Relaxed structures: I-42d AgAlSe2(110) on F-43m AlAs(110)

2 cells of AgAlSe2(110) on 4 of AlAs(110), with [1-1-1] along [1-1-2]; the film is strained by +3.9% and −4.9% in the plane and +1.1% along its normal. The learned potential PET-MAD placed the film on the substrate, for up to three pairs of terminations. DFT then relaxed up to 6 Å on each side of the interface, with the rest of the substrate held and the rest of the film rigid, and the same atoms of each slab alone.

The interface (18 Ag, 54 Al, 36 As and 36 Se atoms), relaxed in r2SCAN+rVV10:
144
Lattice="4.0073 5.6672 0 -12.0219 5.6672 0 0 0 50.4" pbc="T T F"
As -6.015 4.08 7.213
As -2.008 4.08 7.213
As 2 4.08 7.213
As -6.015 9.747 7.213
Al -8.018 5.238 7.892
Al -4.011 5.238 7.892
Al -0.003 5.238 7.892
Al -8.018 10.905 7.892
Al -6.01 2.849 9.335
Al -2.003 2.849 9.335
Al 2.004 2.848 9.335
Al -6.01 8.516 9.335
As -0.001 1.425 9.448
As -8.015 7.093 9.448
As -4.008 7.093 9.448
As -0.001 7.093 9.448
As -6.01 4.222 11.411
As -2.003 4.222 11.411
As 2.005 4.222 11.411
As -6.01 9.889 11.411
Al -8.013 5.652 11.451
Al -4.006 5.652 11.451
Al 0.001 5.652 11.451
Al -8.013 11.32 11.451
As 0 1.417 13.434
Al -6.011 2.834 13.434
Al -2.004 2.834 13.434
Al 2.004 2.834 13.434
As -8.015 7.084 13.434
As -4.007 7.084 13.434
As 0 7.084 13.434
Al -6.011 8.501 13.434
Al 0 0 15.437
As -6.011 4.25 15.437
As -2.004 4.25 15.437
As 2.004 4.25 15.437
Al -8.015 5.667 15.437
Al -4.007 5.667 15.437
Al 0 5.667 15.437
As -6.011 9.918 15.437
As 0 1.417 17.441
Al -6.011 2.834 17.441
Al -2.004 2.834 17.441
Al 2.004 2.834 17.441
As -8.015 7.084 17.441
As -4.007 7.084 17.441
As 0 7.084 17.441
Al -6.011 8.501 17.441
As -6.038 4.232 19.414
As 2.029 4.29 19.426
Al -8.025 5.654 19.416
Al 0.007 5.661 19.432
As -6.012 9.912 19.448
Al 0.024 0.04 19.476
As -2.002 4.241 19.452
Al -4.024 5.634 19.457
As -8.06 7.119 21.359
As -0.024 7.086 21.411
Al -6.006 8.371 21.357
Al -2.066 8.441 21.372
As 0.074 1.524 21.472
Al -2.012 2.813 21.453
Al 2.062 2.977 21.483
As -4.03 6.964 21.539
As -6 9.976 23.19
Al -7.92 5.717 23.327
Al 0.05 0.081 23.439
As -6.15 4.071 23.354
Al 0.044 5.714 23.424
As -1.952 4.213 23.471
As 2.074 4.401 23.475
Al -4.144 5.362 23.461
Se -0.132 7.032 25.405
Ag -2.85 8.329 25.361
Se -5.556 9.036 25.384
Al -2.865 3.365 25.569
Se -11.041 6.939 25.557
Al -8.835 5.749 25.652
Ag 2.265 3.664 25.866
Se -4.109 5.44 26.029
Ag -7.184 8.783 27.431
Se -1.599 3.335 27.589
Ag -0.695 5.817 27.624
Al -0.09 1.526 27.696
Al -5.817 4.832 27.727
Se -7.754 6.225 27.73
Se 3.052 4.972 27.935
Se -2.415 8.182 27.985
Se 1.257 2.123 29.612
Se -4.595 5.277 29.72
Al -3.891 7.571 29.784
Ag -2.966 3.126 29.879
Al 1.923 4.421 29.944
Se -5.816 8.987 29.892
Ag -8.998 5.775 30.03
Se 0.33 6.196 30.023
Se 3.312 4.807 31.847
Se -2.699 7.641 31.847
Ag 0.037 1.705 31.937
Ag -5.974 4.539 31.937
Al -0.959 6.016 31.999
Al -6.97 8.85 31.999
Se -1.707 3.736 32.154
Se -7.718 6.569 32.154
Se 0.298 6.568 33.953
Se -5.713 9.402 33.953
Al -2.964 3.183 34.106
Al -8.975 6.016 34.106
Ag 2.04 4.536 34.169
Ag -3.971 7.37 34.169
Se 1.308 1.974 34.259
Se -4.702 4.807 34.259
Se -1.697 3.39 36.118
Se -7.708 6.224 36.118
Ag -0.965 5.956 36.208
Ag -6.976 8.789 36.208
Al 0.042 1.766 36.27
Al -5.968 4.599 36.27
Se 3.302 5.153 36.425
Se -2.709 7.986 36.425
Se 1.29 2.317 38.251
Se -4.721 5.151 38.251
Ag -2.979 3.097 38.431
Al 2.038 4.609 38.364
Ag -8.99 5.931 38.431
Al -3.973 7.442 38.364
Se 0.282 6.21 38.517
Se -5.729 9.044 38.517
Se 3.352 4.861 40.335
Se -2.659 7.694 40.335
Al -0.987 5.986 40.549
Al -6.998 8.819 40.549
Ag 0.369 1.705 40.713
Se -1.644 3.656 40.664
Ag -5.642 4.538 40.713
Se -7.656 6.49 40.664
Al -3.477 3.158 42.08
Ag 1.612 4.096 42.115
Al -9.488 5.992 42.08
Ag -4.399 6.93 42.115
Se 0.237 6.515 42.499
Se -5.774 9.349 42.499
Se 1.212 1.815 43.203
Se -4.799 4.648 43.203

The strained slab of I-42d AgAlSe2(110) alone (18 Ag, 18 Al and 36 Se atoms), relaxed in r2SCAN+rVV10:
72
Lattice="4.0073 5.6672 0 -12.0219 5.6672 0 0 0 32" pbc="T T F"
Se 0.242 6.565 6.908
Se -5.77 9.398 6.908
Se 1.197 1.9 7.554
Se -4.815 4.734 7.554
Al -3.417 2.869 8.014
Ag 1.515 4.574 8.018
Al -9.428 5.702 8.014
Ag -4.496 7.408 8.018
Ag -0.707 6.124 9.291
Ag -6.718 8.957 9.291
Se -1.686 3.493 9.493
Se -7.698 6.326 9.493
Al -0.002 1.787 9.599
Al -6.013 4.62 9.599
Se 3.349 5.136 9.82
Se -2.662 7.97 9.82
Se 1.292 2.297 11.56
Se -4.72 5.13 11.56
Al 2.043 4.571 11.737
Al -3.968 7.404 11.737
Ag -2.973 3.064 11.811
Ag -8.985 5.898 11.812
Se 0.275 6.182 11.831
Se -5.736 9.015 11.831
Se 3.315 4.801 13.73
Se -2.696 7.635 13.73
Ag 0.04 1.699 13.82
Ag -5.971 4.533 13.82
Al -0.956 6.01 13.882
Al -6.967 8.844 13.882
Se -1.704 3.73 14.037
Se -7.715 6.564 14.037
Se 0.301 6.562 15.836
Se -5.71 9.396 15.836
Al -2.96 3.177 15.989
Al -8.971 6.011 15.989
Se 1.312 1.968 16.141
Ag 2.043 4.53 16.051
Se -4.699 4.801 16.141
Ag -3.967 7.364 16.051
Se -1.694 3.385 18.001
Se -7.705 6.218 18.001
Ag -0.962 5.95 18.091
Ag -6.973 8.783 18.091
Al 0.046 1.76 18.153
Al -5.965 4.593 18.153
Se 3.305 5.147 18.308
Se -2.706 7.981 18.308
Se 1.293 2.311 20.133
Se -4.718 5.145 20.133
Al 2.041 4.603 20.247
Al -3.97 7.437 20.247
Ag -2.976 3.091 20.314
Ag -8.987 5.925 20.314
Se 0.285 6.205 20.4
Se -5.726 9.038 20.4
Se 3.356 4.855 22.218
Se -2.655 7.688 22.218
Al -0.984 5.98 22.432
Al -6.995 8.813 22.432
Se -1.641 3.65 22.547
Se -7.652 6.484 22.547
Ag 0.372 1.699 22.596
Ag -5.639 4.532 22.596
Al -3.474 3.152 23.962
Ag 1.615 4.09 23.998
Al -9.485 5.986 23.962
Ag -4.395 6.924 23.998
Se 0.24 6.509 24.382
Se -5.771 9.343 24.382
Se 1.215 1.809 25.085
Se -4.796 4.642 25.085
